Relaxed point defects in CdGeIn2N4 (Pmn21)

Each is one defect in a periodic cell, named by the atoms that it adds and removes. Nearby atoms may have rearranged, and its site needn't be the most stable one. Unless it was free, the lattice is the bulk crystal's, which may come from another functional.

Ge in place of one N atom (Cd8Ge9In16N31, charge +5), loosely relaxed in r2SCAN:
64
Lattice="6.992 5.8776 -5.5826 6.992 -5.8776 -5.5826 -6.992 5.8776 -5.5826" pbc="T T T"
In 5.179 3.943 -14.119
In 8.806 3.941 -14.126
N 6.993 5.239 -14.065
N 6.992 1.144 -12.129
Ge 7 5.417 -12.14
N 5.321 4.168 -11.87
N 8.665 4.17 -11.874
N 3.494 0.741 -11.77
N 10.486 0.742 -11.767
N 2.112 4.017 -11.845
N 3.559 6.681 -11.757
N 1.99 9.832 -11.642
In 5.197 1.857 -11.292
In 8.784 1.861 -11.292
In 1.848 1.997 -11.259
Ge 3.622 4.905 -11.193
In 1.759 7.735 -11.17
Cd 6.988 3.744 -10.173
N 3.554 -1.057 -9.289
N 10.43 -1.058 -9.287
N 3.523 4.771 -9.339
N -1.585 1.987 -9.063
N 1.583 1.988 -9.063
N 5.5 2.04 -9.111
N 8.479 2.041 -9.111
N -0.002 5.17 -9.007
N -1.544 7.796 -9.031
N 1.541 7.794 -9.032
N 6.991 -0.698 -8.938
Ge -0.001 1.175 -8.891
N 6.99 5.089 -8.454
In 5.286 -1.859 -8.374
In 8.696 -1.859 -8.374
Cd 3.547 1.001 -8.426
Cd 10.432 1.002 -8.429
Ge 6.99 1.089 -8.409
In -1.726 4.069 -8.442
In 1.723 4.07 -8.442
Cd 3.518 6.845 -8.446
Ge -0.001 6.94 -8.41
In 5.071 3.987 -8.172
In 8.908 3.989 -8.173
N 6.99 1.161 -6.545
N 6.991 -4.594 -6.433
N 4.88 -1.86 -6.263
N -1.932 3.962 -6.287
N 1.93 3.961 -6.287
N 3.432 0.805 -6.172
N 5 3.956 -6.061
Cd 6.991 4.959 -5.901
In 5.141 -3.881 -5.676
Cd 6.991 -0.943 -5.678
Ge 3.372 -0.972 -5.61
In 5.229 1.86 -5.585
Ge -3.439 4.85 -5.561
Ge 3.437 4.848 -5.559
Cd 0 4.96 -5.608
In -1.812 1.979 -5.523
In 1.802 1.975 -5.524
N 3.466 -1.108 -3.756
N -1.514 1.948 -3.424
N 1.51 1.949 -3.424
Cd 3.47 0.968 -2.867
Ge -0.001 1.079 -2.739

Ge in place of one N atom (Cd8Ge9In16N31, charge -1), loosely relaxed in r2SCAN:
64
Lattice="6.992 5.8776 -5.5826 6.992 -5.8776 -5.5826 -6.992 5.8776 -5.5826" pbc="T T T"
N 6.866 5.015 -14.473
In 8.711 4.042 -13.979
In 5.165 3.917 -13.893
N 6.979 1.192 -12.077
N 1.974 4.02 -11.947
N 4.986 3.939 -11.755
N 8.976 3.968 -11.832
N 1.946 9.846 -11.796
N 10.503 0.775 -11.702
N 3.454 6.655 -11.707
In 1.825 1.922 -11.431
In 5.181 1.882 -11.15
In 8.761 1.925 -11.18
Cd 0.045 4.925 -11.189
Ge 3.464 4.863 -11.168
Cd 6.983 4.855 -11.159
In 1.745 7.81 -11.132
N 3.543 -1.263 -9.34
N 10.492 -1.117 -9.29
N 3.519 4.899 -9.302
N -1.631 1.867 -8.994
Ge 1.796 1.865 -8.965
N 5.54 1.943 -9.032
N 8.543 1.916 -9.035
N -1.58 7.813 -9.021
N 1.5 7.848 -8.994
N 6.966 -0.728 -8.916
N 6.984 5.082 -8.912
N -0.054 5.231 -8.932
In 8.706 -1.916 -8.504
In 5.298 -1.959 -8.355
Cd 10.433 0.937 -8.367
Ge 7.034 1.063 -8.368
In -1.691 3.934 -8.389
In 8.714 3.946 -8.356
In 5.201 3.972 -8.4
Cd 3.488 6.934 -8.373
Ge -0.045 6.997 -8.361
Cd 3.818 0.745 -8.259
Ge -0.158 0.923 -8.304
In 1.733 4.232 -8.296
N 6.984 -4.752 -6.581
N 6.996 1.157 -6.5
N -0.097 1.043 -6.422
N -1.951 3.934 -6.253
N -3.429 6.561 -6.285
N 5.056 -1.935 -6.21
N 5.008 3.979 -6.249
N 1.924 4.047 -6.126
N 3.546 0.725 -5.994
In 1.743 1.908 -5.732
In 5.272 -3.986 -5.566
In -1.81 1.91 -5.565
In 5.251 1.952 -5.574
Ge -3.48 4.818 -5.621
Ge 3.503 4.864 -5.56
Cd -0.062 4.979 -5.597
Cd 6.977 4.965 -5.585
Ge 3.515 -1.085 -5.548
N 3.5 -1.245 -3.699
N 1.517 1.895 -3.523
N -1.528 1.911 -3.445
Cd 3.479 0.885 -2.953
Ge -0.007 1.012 -2.856

Ge in place of one N atom (Cd8Ge9In16N31, charge +2, atomic moments summing to 2.1 μB), relaxed in r2SCAN:
64
Lattice="6.992 5.8776 -5.5826 6.992 -5.8776 -5.5826 -6.992 5.8776 -5.5826" pbc="T T T"
N 6.903 5.049 -14.486
In 8.704 3.98 -13.965
In 5.16 3.92 -13.925
N 6.973 1.178 -12.095
N 1.938 4.041 -11.914
N 3.542 0.72 -11.811
N 4.985 3.964 -11.792
N 8.942 3.972 -11.829
N 1.927 9.861 -11.799
N 10.469 0.769 -11.716
In 1.818 1.942 -11.661
N 3.46 6.654 -11.72
In 5.208 1.917 -11.169
In 8.738 1.929 -11.181
Ge 3.463 4.866 -11.19
Cd 6.975 4.867 -11.167
In 1.73 7.812 -11.166
N 3.492 -1.173 -9.313
N 10.48 -1.1 -9.298
N 3.492 4.824 -9.316
Ge 1.777 1.891 -9.066
N -1.601 1.914 -9.017
N 8.518 1.941 -9.038
N 5.503 1.968 -9.041
N -1.57 7.813 -9.036
N 1.504 7.815 -9.023
N 6.93 -0.71 -8.927
N 6.973 5.115 -8.932
N -0.067 5.194 -8.935
In 8.677 -1.845 -8.497
In 5.269 -1.952 -8.37
Cd 10.407 0.956 -8.385
Ge 7.01 1.076 -8.372
In -1.746 3.976 -8.368
In 5.225 3.996 -8.387
In 8.698 3.973 -8.361
Cd 3.482 6.915 -8.384
Ge -0.043 6.987 -8.372
Ge -0.264 0.891 -8.262
Cd 3.872 0.741 -8.226
In 1.735 4.35 -8.25
N 6.941 -4.751 -6.562
N 6.973 1.161 -6.512
N -0.071 1.1 -6.439
N 5.02 -1.915 -6.227
N -1.985 3.962 -6.235
N 4.998 3.984 -6.249
N 1.915 4.012 -6.149
N 3.495 0.751 -6.035
In 5.216 -3.963 -5.6
Ge 3.479 -1.075 -5.566
Cd 6.976 -0.928 -5.618
In -1.831 1.938 -5.574
In 1.736 1.921 -5.61
In 5.24 1.963 -5.585
Ge -3.518 4.83 -5.603
Ge 3.499 4.865 -5.571
Cd -0.083 4.989 -5.594
Cd 6.962 4.953 -5.606
N 3.476 -1.201 -3.713
N -1.563 1.918 -3.458
N 1.508 1.93 -3.43
Cd 3.502 0.898 -2.948
Ge -0.045 1.026 -2.847

Ge in place of one N atom (Cd8Ge9In16N31, charge +4, atomic moments summing to 0.7 μB), loosely relaxed in r2SCAN:
64
Lattice="6.992 5.8776 -5.5826 6.992 -5.8776 -5.5826 -6.992 5.8776 -5.5826" pbc="T T T"
In 5.182 3.957 -14.107
In 8.801 3.956 -14.11
N 6.992 5.264 -13.988
N 6.991 1.158 -12.12
Ge 6.995 5.321 -12.058
N 5.2 4.065 -11.876
N 8.784 4.064 -11.878
N 3.457 0.738 -11.784
N 10.524 0.738 -11.784
N 2.056 4.025 -11.847
N 3.582 6.678 -11.747
N 1.981 9.831 -11.637
In 5.165 1.852 -11.307
In 8.816 1.853 -11.305
In 1.81 1.995 -11.245
Ge 3.587 4.887 -11.198
In 1.78 7.733 -11.168
Cd 6.989 3.681 -10.174
N 3.55 -1.04 -9.286
N 10.433 -1.041 -9.286
N 3.518 4.777 -9.337
N -1.587 2.014 -9.075
N 1.584 2.014 -9.075
N 5.502 2.036 -9.112
N 8.479 2.036 -9.111
N -0.001 5.188 -8.999
N -1.543 7.807 -9.033
N 1.54 7.806 -9.034
N 6.991 -0.702 -8.944
Ge -0.001 1.254 -8.654
N 6.99 5.078 -8.467
Cd 3.535 6.864 -8.473
In 5.284 -1.874 -8.393
In 8.698 -1.874 -8.393
Cd 3.534 1.017 -8.42
Cd 10.447 1.017 -8.42
Ge 6.99 1.081 -8.406
In -1.727 4.086 -8.436
In 1.725 4.087 -8.436
Ge -0.001 6.956 -8.401
In 5.074 3.997 -8.172
In 8.907 3.997 -8.174
N 6.991 -4.605 -6.471
N 6.991 1.178 -6.542
N 4.936 -1.852 -6.265
N -1.947 3.986 -6.287
N 1.945 3.986 -6.287
N 3.409 0.801 -6.164
N 5.009 3.954 -6.053
Cd 6.991 4.974 -5.892
In 5.179 -3.883 -5.663
Cd 6.991 -0.93 -5.673
Ge 3.405 -0.99 -5.616
In 5.21 1.856 -5.585
In -1.701 1.963 -5.61
In 1.698 1.963 -5.609
Ge -3.449 4.854 -5.559
Ge 3.447 4.854 -5.559
Cd -0.001 4.967 -5.619
N 3.472 -1.101 -3.755
N -1.508 1.947 -3.473
N 1.505 1.947 -3.473
Cd 3.453 0.986 -2.891
Ge -0.001 1.078 -2.768

Ge in place of one Cd atom (Cd7Ge9In16N32, charge +2), loosely relaxed in r2SCAN:
64
Lattice="6.992 5.8776 -5.5826 6.992 -5.8776 -5.5826 -6.992 5.8776 -5.5826" pbc="T T T"
N 6.986 5.127 -14.558
In 5.253 3.977 -14.001
In 8.718 3.977 -14.001
N 1.954 3.978 -11.859
N 5.037 3.962 -11.846
N 8.935 3.961 -11.846
N 2.087 9.804 -11.835
N 3.501 0.765 -11.736
N 10.471 0.765 -11.738
N 3.517 6.65 -11.702
In 1.756 1.921 -11.186
In 5.205 1.933 -11.196
In 8.768 1.932 -11.196
Ge 3.497 4.836 -11.191
Cd 6.986 4.94 -11.181
In 1.755 7.767 -11.177
N 3.513 -1.136 -9.305
N 10.459 -1.135 -9.305
N 3.47 4.723 -9.318
N 6.986 -0.717 -9.246
N 5.44 1.927 -9.06
N 8.531 1.927 -9.06
N -1.546 1.922 -9.026
N 1.533 1.921 -9.026
N -0.007 5.109 -8.959
N -1.522 7.78 -8.996
N 1.51 7.779 -8.996
N 6.985 5.116 -8.899
Ge 6.986 1.088 -8.462
In 5.26 -1.92 -8.413
In 8.712 -1.92 -8.415
Ge -0.006 1.039 -8.404
Cd 3.492 0.952 -8.394
Cd 10.48 0.952 -8.394
In -1.719 3.966 -8.408
In 1.706 3.966 -8.409
In 5.233 3.97 -8.394
In 8.738 3.97 -8.394
Cd 3.502 6.817 -8.431
Ge -0.006 6.87 -8.391
N 6.986 1.12 -6.586
N 6.986 -4.744 -6.51
N -0.006 1.128 -6.536
N -0.006 6.758 -6.423
N 5.026 -1.899 -6.273
N 4.892 3.927 -6.252
N 1.672 4.117 -6.152
N 3.464 0.772 -6.12
N -1.684 4.117 -6.15
Cd 6.985 4.916 -5.66
In 5.224 -3.957 -5.604
Ge 3.483 -1.042 -5.608
Cd 6.987 -0.949 -5.634
In -1.728 1.918 -5.597
In 1.717 1.918 -5.597
In 5.225 1.89 -5.594
Ge -3.439 4.88 -5.57
Ge 3.426 4.88 -5.57
Ge -0.005 5.003 -5.619
N 3.509 -1.154 -3.735
N -1.529 1.919 -3.454
N 1.517 1.919 -3.455
Cd 3.478 0.941 -2.847
Ge -0.005 1.04 -2.796

Ge in place of one In atom (Cd8Ge9In15N32, charge +1), relaxed in r2SCAN:
64
Lattice="6.992 5.8776 -5.5826 6.992 -5.8776 -5.5826 -6.992 5.8776 -5.5826" pbc="T T T"
N 6.989 5.13 -14.509
In 5.261 3.962 -13.971
In 8.71 3.96 -13.941
N 6.962 1.131 -12.077
N 5.051 3.965 -11.813
N 8.936 3.968 -11.791
N 1.933 9.833 -11.818
N 10.517 0.753 -11.702
N 1.985 3.746 -11.741
N 3.472 6.575 -11.699
N 3.292 0.867 -11.62
Ge 1.746 1.929 -11.171
In 5.201 1.921 -11.166
In 8.75 1.904 -11.176
Cd 6.993 4.988 -11.18
In 1.755 7.78 -11.158
Ge 3.514 4.779 -11.139
N 10.476 -1.161 -9.295
N 3.47 -1.131 -9.286
N 1.503 1.919 -9.264
N 3.511 4.718 -9.282
N -1.556 1.93 -9.027
N 5.458 1.907 -9.02
N 8.523 1.91 -9.023
N -1.541 7.78 -9.01
N 1.533 7.788 -9.003
N 7.009 -0.766 -8.895
N 0.002 5.116 -8.921
N 6.999 5.154 -8.871
In 5.246 -1.898 -8.39
In 8.73 -1.937 -8.359
Cd 10.479 0.93 -8.4
Cd 3.473 0.959 -8.421
Ge 6.996 1.036 -8.372
Ge -0.018 1.053 -8.441
In -1.746 3.981 -8.372
In 1.734 3.953 -8.415
In 5.276 3.958 -8.366
In 8.729 3.958 -8.393
Cd 3.506 6.814 -8.398
Ge -0.003 6.912 -8.368
N 0.014 1.21 -6.571
N 6.998 1.109 -6.498
N 7.172 -4.614 -6.441
N 1.973 3.958 -6.267
N 5.021 -1.917 -6.24
N 3.493 0.754 -6.156
N -2.017 4.023 -6.215
N 5.05 3.966 -6.215
In 5.253 -3.949 -5.59
Ge 3.49 -1.039 -5.587
Cd 6.989 -0.973 -5.607
In -1.776 1.926 -5.599
In 1.776 1.921 -5.596
In 5.234 1.899 -5.587
Ge 3.501 4.828 -5.588
Ge -3.575 4.863 -5.56
Cd 0.008 4.922 -5.597
Cd 6.996 4.956 -5.61
N 3.493 -1.116 -3.713
N 1.56 1.921 -3.461
N -1.504 1.918 -3.418
Cd 3.49 0.957 -2.793
Ge 0.053 1.075 -2.779

In in place of one N atom (Cd8Ge8In17N31, charge +2), loosely relaxed in r2SCAN:
64
Lattice="6.992 5.8776 -5.5826 6.992 -5.8776 -5.5826 -6.992 5.8776 -5.5826" pbc="T T T"
N 7.035 5.244 -14.463
In 8.733 4.009 -13.984
In 5.28 4.091 -13.889
Cd 3.476 6.857 -13.908
N 6.991 1.147 -12.078
In 1.914 1.715 -12.046
N 1.898 3.9 -11.843
N 4.972 3.944 -11.753
N 8.941 3.946 -11.847
N 1.934 9.833 -11.811
N 10.479 0.749 -11.708
N 3.432 6.577 -11.628
In 5.189 1.883 -11.165
In 8.751 1.916 -11.162
Ge 3.414 4.782 -11.161
Cd 6.985 4.873 -11.199
In 1.733 7.798 -11.141
Cd -0.006 10.821 -11.135
N 3.531 -1.205 -9.351
In 2.224 2.361 -9.439
N 3.284 4.527 -9.254
N 10.513 -1.09 -9.229
N -1.577 1.929 -8.995
N 5.534 1.94 -9.027
N 8.551 1.901 -9.014
N 6.935 5.063 -8.953
N -0.153 5.27 -8.954
N 1.532 7.82 -8.997
N -1.5 7.974 -9.047
N 6.927 -0.745 -8.865
In 8.7 -1.833 -8.471
In 5.262 -2.031 -8.376
In -1.786 3.968 -8.368
In 5.2 3.956 -8.365
In 8.683 3.951 -8.372
Cd 3.451 6.812 -8.383
Ge -0.049 7.056 -8.363
Ge 7.033 1.057 -8.347
Ge -0.027 1.162 -8.285
Cd 3.9 0.658 -8.239
In 1.489 4.477 -7.948
N 6.917 -4.802 -6.562
N 6.988 1.131 -6.487
N 0.001 1.108 -6.42
N -3.294 6.456 -6.42
N 5.014 -1.946 -6.243
N -1.962 3.859 -6.235
N 5.007 3.997 -6.226
N 3.508 0.745 -6.054
N 1.916 4.003 -5.968
In 5.233 -3.98 -5.562
Ge 3.475 -1.103 -5.595
Cd 6.962 -0.967 -5.623
In -1.806 1.842 -5.596
In 5.264 1.976 -5.599
Ge -3.481 4.773 -5.645
In 1.753 1.892 -5.528
Ge 3.526 4.871 -5.5
Cd -0.176 4.991 -5.498
N 3.448 -1.22 -3.748
N -1.609 1.832 -3.467
N 1.517 1.884 -3.313
Cd 3.682 0.874 -3.087
Ge -0.101 0.96 -2.843

In in place of one N atom (Cd8Ge8In17N31, charge +4), loosely relaxed in r2SCAN:
64
Lattice="6.992 5.8776 -5.5826 6.992 -5.8776 -5.5826 -6.992 5.8776 -5.5826" pbc="T T T"
N 6.994 5.194 -14.527
In 5.299 3.992 -13.972
In 8.725 4.065 -13.903
N 7.025 1.155 -12.087
N 2.191 9.804 -11.969
N 2.073 3.952 -11.901
N 5.079 3.993 -11.835
N 9.004 3.977 -11.764
N 3.569 6.719 -11.77
N 3.542 0.788 -11.67
N 10.516 0.753 -11.677
In 1.812 1.939 -11.157
In 8.803 1.924 -11.181
In 5.252 1.957 -11.17
Ge 3.554 4.878 -11.223
Cd 7.01 4.966 -11.248
In 1.793 7.831 -11.151
Cd 0.064 10.793 -11.209
N 10.527 -1.268 -9.372
In -1.036 4.391 -9.269
N 3.478 4.829 -9.35
N 3.484 -1.077 -9.216
N 1.547 1.941 -9.018
N 5.477 1.964 -9.039
N 8.572 2.009 -9.032
N -1.469 2.132 -9.023
N 6.888 5.219 -8.986
N -1.538 7.794 -9.039
N 1.558 7.861 -9.019
N 7.049 -0.702 -8.871
In 8.755 -2.015 -8.476
Cd 10.292 0.652 -8.488
In 8.563 4.115 -8.517
In 5.27 -1.832 -8.359
Cd 3.527 1.007 -8.361
Ge 0.005 1.115 -8.356
Ge 7.016 1.133 -8.406
In 1.823 3.948 -8.388
In 5.222 4.002 -8.41
Cd 3.496 6.861 -8.353
Cd -3.47 6.799 -8.339
Ge 0.015 7.135 -8.329
In -2.946 3.099 -7.683
N 7.059 -4.752 -6.46
N 0.017 1.176 -6.501
N 7.035 1.264 -6.534
N 1.991 3.969 -6.265
N 5.083 3.977 -6.271
N 5.14 -1.875 -6.115
Cd 7.192 -0.868 -6.093
N 3.539 0.751 -6.084
N -1.91 3.953 -6.057
In 5.263 -4.002 -5.622
Ge 3.537 -1.03 -5.563
In 1.798 1.903 -5.61
In 5.249 1.945 -5.614
Ge 3.544 4.82 -5.643
Cd 0.045 4.93 -5.612
Ge -3.43 4.919 -5.481
In -1.632 1.865 -5.374
N 3.662 -1.195 -3.652
N 1.561 1.841 -3.461
N -1.529 1.98 -3.275
Ge 0.015 1.083 -2.736

In in place of one N atom (Cd8Ge8In17N31, charge +6), loosely relaxed in r2SCAN:
64
Lattice="6.992 5.8776 -5.5826 6.992 -5.8776 -5.5826 -6.992 5.8776 -5.5826" pbc="T T T"
N 6.969 5.051 -14.48
In 5.207 3.889 -13.888
In 8.736 3.926 -13.939
In 2.108 1.701 -12.085
N 4.987 3.938 -11.763
N 8.956 3.955 -11.816
N 1.959 9.892 -11.787
N 10.343 0.669 -11.743
N 1.888 3.857 -11.748
N 3.46 6.568 -11.663
In 5.304 1.897 -11.18
In 8.692 1.919 -11.21
Cd 0.021 10.848 -11.168
Ge 3.454 4.775 -11.106
Cd 6.992 4.83 -11.086
In 1.789 7.861 -11.142
In 0.367 3.114 -10.382
N 3.461 -1.098 -9.272
N 10.495 -1.098 -9.194
N -1.065 2.079 -9.167
N 3.427 4.656 -9.246
N 5.448 1.992 -9.057
N 8.517 1.97 -9.083
N -1.462 7.814 -9.084
N -0.005 5.044 -9.009
N 1.568 7.767 -9.019
N 6.916 -0.683 -8.804
N 6.979 5.145 -8.841
In 5.217 -1.944 -8.373
In 8.645 -1.837 -8.448
Ge 6.985 1.161 -8.425
Cd 3.505 6.836 -8.433
Ge 0.024 6.927 -8.422
Cd 3.753 0.839 -8.289
Cd 10.251 0.903 -8.281
In 5.242 3.998 -8.341
In 8.712 3.979 -8.342
Ge -0.235 0.781 -8.157
In -1.771 3.972 -8.223
In 1.793 4.406 -8.004
N 6.999 1.462 -6.584
N 0.017 6.908 -6.562
N 7.004 -4.614 -6.41
N 0.014 1.081 -6.408
N -3.219 6.468 -6.288
N 5.075 -2.006 -6.177
N 5.012 4.081 -6.2
N 3.539 0.717 -6.064
N -1.959 3.834 -6.133
N 1.916 3.903 -5.996
Cd 6.678 -0.473 -5.889
In 5.019 -4.126 -5.659
Ge 3.499 -1.12 -5.564
In 5.204 2.079 -5.609
Ge -3.473 4.777 -5.559
In -1.795 1.821 -5.507
In 1.796 1.824 -5.474
Ge 3.483 4.822 -5.471
Cd -0.103 4.929 -5.486
N 3.517 -1.293 -3.716
N -1.55 1.909 -3.389
N 1.584 1.891 -3.252
Cd 3.734 0.785 -3.057
Ge -0.052 1.041 -2.75

In in place of one N atom (Cd8Ge8In17N31, charge -2), loosely relaxed in r2SCAN:
64
Lattice="6.992 5.8776 -5.5826 6.992 -5.8776 -5.5826 -6.992 5.8776 -5.5826" pbc="T T T"
N 6.817 4.978 -14.472
In 8.709 4.102 -13.98
In 5.128 3.911 -13.856
N 6.959 1.222 -12.068
N 1.972 4.043 -12.001
N 8.982 3.969 -11.834
N 1.938 9.847 -11.794
N 10.505 0.788 -11.704
N 4.963 3.934 -11.722
N 3.434 6.668 -11.703
In 1.851 1.927 -11.531
In 8.758 1.929 -11.184
Cd 6.979 4.838 -11.155
Cd 0.059 4.92 -11.187
Ge 3.442 4.877 -11.162
In 5.143 1.873 -11.123
In 1.74 7.822 -11.104
N 3.572 -1.331 -9.363
N 10.496 -1.104 -9.289
N 3.517 4.97 -9.3
N -1.674 1.854 -8.995
In 1.887 1.885 -8.972
N 8.56 1.915 -9.041
N 5.591 1.959 -9.03
N -1.607 7.836 -9.02
N 1.48 7.89 -8.972
N 6.957 -0.716 -8.916
N 6.975 5.059 -8.909
N -0.086 5.293 -8.947
In 8.697 -1.918 -8.565
Cd 10.419 0.933 -8.351
Ge 7.063 1.069 -8.359
In -1.66 3.921 -8.395
In 5.162 3.97 -8.409
Ge -0.072 7.043 -8.352
Cd 3.478 6.988 -8.366
In 5.326 -1.99 -8.348
Ge -0.193 0.899 -8.316
In 8.71 3.939 -8.349
In 1.704 4.317 -8.27
Cd 3.968 0.649 -8.195
N 6.986 -4.757 -6.605
N 7.003 1.164 -6.492
N -0.124 1.013 -6.417
N -1.945 3.92 -6.267
N 5.001 3.994 -6.257
N -3.407 6.527 -6.349
N 5.068 -1.946 -6.208
N 1.902 4.084 -6.074
N 3.574 0.711 -5.933
In 1.744 1.907 -5.798
In 5.286 -3.994 -5.56
In -1.818 1.904 -5.566
In 5.26 1.976 -5.569
Ge -3.474 4.803 -5.636
Ge 3.503 4.88 -5.554
Cd -0.093 5.001 -5.599
Cd 6.972 4.975 -5.577
Ge 3.524 -1.108 -5.533
N 3.506 -1.294 -3.691
N 1.512 1.88 -3.557
N -1.523 1.9 -3.453
Cd 3.481 0.855 -3.014
Ge -0.008 0.992 -2.879

In in place of one N atom (Cd8Ge8In17N31, charge +3, atomic moments summing to 0.6 μB), loosely relaxed in r2SCAN:
64
Lattice="6.992 5.8776 -5.5826 6.992 -5.8776 -5.5826 -6.992 5.8776 -5.5826" pbc="T T T"
N 7.026 5.18 -14.481
In 8.736 3.981 -13.973
In 5.27 4.053 -13.891
Cd 3.458 6.869 -13.913
N 7.006 1.102 -12.097
In 1.876 1.683 -12.059
N 1.916 3.852 -11.765
N 4.995 3.941 -11.753
N 8.946 3.933 -11.838
N 1.938 9.831 -11.822
N 10.448 0.708 -11.737
N 3.441 6.577 -11.637
In 5.232 1.887 -11.16
In 8.743 1.909 -11.152
Ge 3.45 4.791 -11.162
Cd 7 4.882 -11.208
In 1.732 7.796 -11.156
Cd -0.008 10.788 -11.152
In 2.089 2.57 -9.462
N 3.515 -1.192 -9.339
N 3.308 4.521 -9.256
N 10.512 -1.083 -9.202
N -1.528 7.94 -9.054
N -1.566 1.91 -9.016
N 5.498 1.926 -9.017
N 8.527 1.905 -9.013
N 6.935 5.066 -8.966
N 1.532 7.794 -9.005
N 6.944 -0.749 -8.851
N -0.093 5.237 -8.945
In 5.258 -1.987 -8.369
In 8.703 -1.846 -8.445
In -1.739 3.954 -8.379
In 5.214 3.95 -8.35
In 8.693 3.956 -8.385
Cd 3.519 6.905 -8.413
Ge -0.07 7.046 -8.386
Cd 3.779 0.723 -8.288
Ge -0.06 1.072 -8.321
Ge 7.013 1.051 -8.341
In 1.63 4.782 -7.85
N 6.89 -4.826 -6.574
N 0.016 1.121 -6.468
N 6.987 1.119 -6.482
N -1.971 3.877 -6.25
N -3.33 6.498 -6.317
N 5.018 -1.959 -6.237
N 5.008 3.973 -6.212
N 3.497 0.729 -6.079
N 1.926 3.987 -5.961
In 5.208 -3.996 -5.582
Ge 3.481 -1.105 -5.595
Cd 6.959 -0.97 -5.618
In -1.793 1.857 -5.631
In 5.244 1.942 -5.611
Ge -3.49 4.768 -5.629
In 1.764 1.884 -5.537
Ge 3.537 4.842 -5.47
Cd -0.179 4.949 -5.475
N 3.477 -1.228 -3.742
N -1.576 1.881 -3.503
N 1.527 1.877 -3.307
Cd 3.673 0.846 -3.034
Ge -0.105 0.962 -2.86

In in place of one N atom (Cd8Ge8In17N31, charge +1, atomic moments summing to 0.6 μB), loosely relaxed in r2SCAN:
64
Lattice="6.992 5.8776 -5.5826 6.992 -5.8776 -5.5826 -6.992 5.8776 -5.5826" pbc="T T T"
N 7 5.203 -14.473
In 8.734 4.02 -13.979
In 5.259 4.049 -13.888
Cd 3.466 6.826 -13.901
N 6.986 1.162 -12.083
N 1.914 3.979 -11.962
In 1.869 1.815 -11.759
N 4.969 3.944 -11.754
N 8.95 3.953 -11.839
N 1.934 9.834 -11.803
N 10.482 0.754 -11.731
N 3.439 6.597 -11.633
In 5.173 1.882 -11.168
In 8.755 1.917 -11.169
Ge 3.4 4.79 -11.182
Cd 6.979 4.865 -11.185
In 1.736 7.8 -11.139
N 3.541 -1.211 -9.343
N 10.525 -1.097 -9.259
N 3.311 4.595 -9.281
In 2.123 2.164 -9.185
N 5.589 1.939 -9.055
N -1.626 1.921 -9.005
N 8.579 1.896 -9.02
N -0.13 5.257 -8.956
N 1.521 7.827 -8.996
N -1.532 7.932 -9.034
N 6.942 -0.747 -8.884
N 6.939 5.06 -8.943
In 8.709 -1.88 -8.53
In 5.284 -2.027 -8.37
Ge 7.064 1.052 -8.36
In 5.187 3.937 -8.394
In 8.683 3.945 -8.365
In -1.775 3.969 -8.373
Cd 3.476 6.835 -8.409
Ge -0.059 7.046 -8.366
Ge -0.105 1.117 -8.29
Cd 4.002 0.645 -8.187
In 1.566 4.518 -7.996
N 6.932 -4.787 -6.588
N 6.993 1.14 -6.496
N -0.044 1.083 -6.425
N -3.351 6.493 -6.393
N 5.026 -1.943 -6.232
N -1.968 3.882 -6.241
N 5.006 3.985 -6.248
N 3.536 0.728 -6.004
N 1.905 4.035 -5.991
In 5.241 -3.985 -5.577
Ge 3.487 -1.106 -5.565
Cd 6.997 -0.972 -5.635
In -1.813 1.865 -5.585
In 1.751 1.893 -5.625
In 5.268 1.972 -5.582
Ge -3.487 4.796 -5.64
Cd 6.981 4.956 -5.576
Ge 3.534 4.873 -5.522
Cd -0.172 4.999 -5.516
N 3.453 -1.222 -3.72
N -1.583 1.845 -3.464
N 1.51 1.882 -3.427
Cd 3.573 0.902 -3.04
Ge -0.055 0.972 -2.859

In in place of one N atom (Cd8Ge8In17N31, charge +5, atomic moments summing to 0.6 μB), loosely relaxed in r2SCAN:
64
Lattice="6.992 5.8776 -5.5826 6.992 -5.8776 -5.5826 -6.992 5.8776 -5.5826" pbc="T T T"
N 6.963 5.061 -14.465
In 5.213 3.876 -13.899
In 8.727 3.925 -13.947
N 7.009 1.074 -12.135
In 2.113 1.76 -12.136
N 4.976 3.927 -11.771
N 8.919 3.951 -11.817
N 1.938 9.877 -11.798
N 10.389 0.695 -11.72
N 1.871 3.895 -11.744
N 3.468 6.582 -11.699
In 5.295 1.893 -11.157
In 8.705 1.912 -11.177
In 1.768 7.83 -11.177
Cd 0.009 10.85 -11.158
Ge 3.454 4.798 -11.126
Cd 6.971 4.844 -11.103
In 0.609 2.822 -10.082
N 3.437 -1.071 -9.29
N 3.474 4.726 -9.259
N 10.513 -1.088 -9.2
N -1.311 2.003 -9.112
N -1.448 7.801 -9.098
N 5.453 1.983 -9.026
N 8.517 1.954 -9.041
N 0.01 5.033 -8.957
N 1.564 7.771 -9.042
N 6.92 -0.689 -8.881
N 6.981 5.169 -8.855
In 8.658 -1.782 -8.451
In 5.211 -1.885 -8.396
Cd 10.395 0.976 -8.353
Ge 6.985 1.115 -8.392
In 8.704 3.984 -8.356
Ge 0.036 6.921 -8.41
Cd 3.49 6.862 -8.405
Cd 3.658 0.895 -8.324
In -1.789 3.986 -8.251
In 5.26 4.006 -8.345
Ge -0.255 0.804 -8.154
In 1.852 4.314 -8.03
N 6.993 1.271 -6.541
N 7.016 -4.632 -6.397
N -0.009 1.106 -6.397
N -3.239 6.484 -6.303
N 5.01 -1.945 -6.241
N 5.024 4.036 -6.202
N 3.491 0.743 -6.086
N -1.98 3.856 -6.15
N 1.934 3.931 -5.996
Cd 6.808 -0.708 -5.753
In 5.052 -4.013 -5.697
Ge 3.465 -1.093 -5.599
In 5.227 2.004 -5.639
Ge -3.5 4.789 -5.576
In -1.817 1.847 -5.496
In 1.776 1.858 -5.469
Ge 3.514 4.834 -5.477
Cd -0.096 4.938 -5.546
N 3.494 -1.269 -3.743
N -1.559 1.942 -3.376
N 1.572 1.927 -3.25
Cd 3.734 0.796 -3.07
Ge -0.061 1.064 -2.748
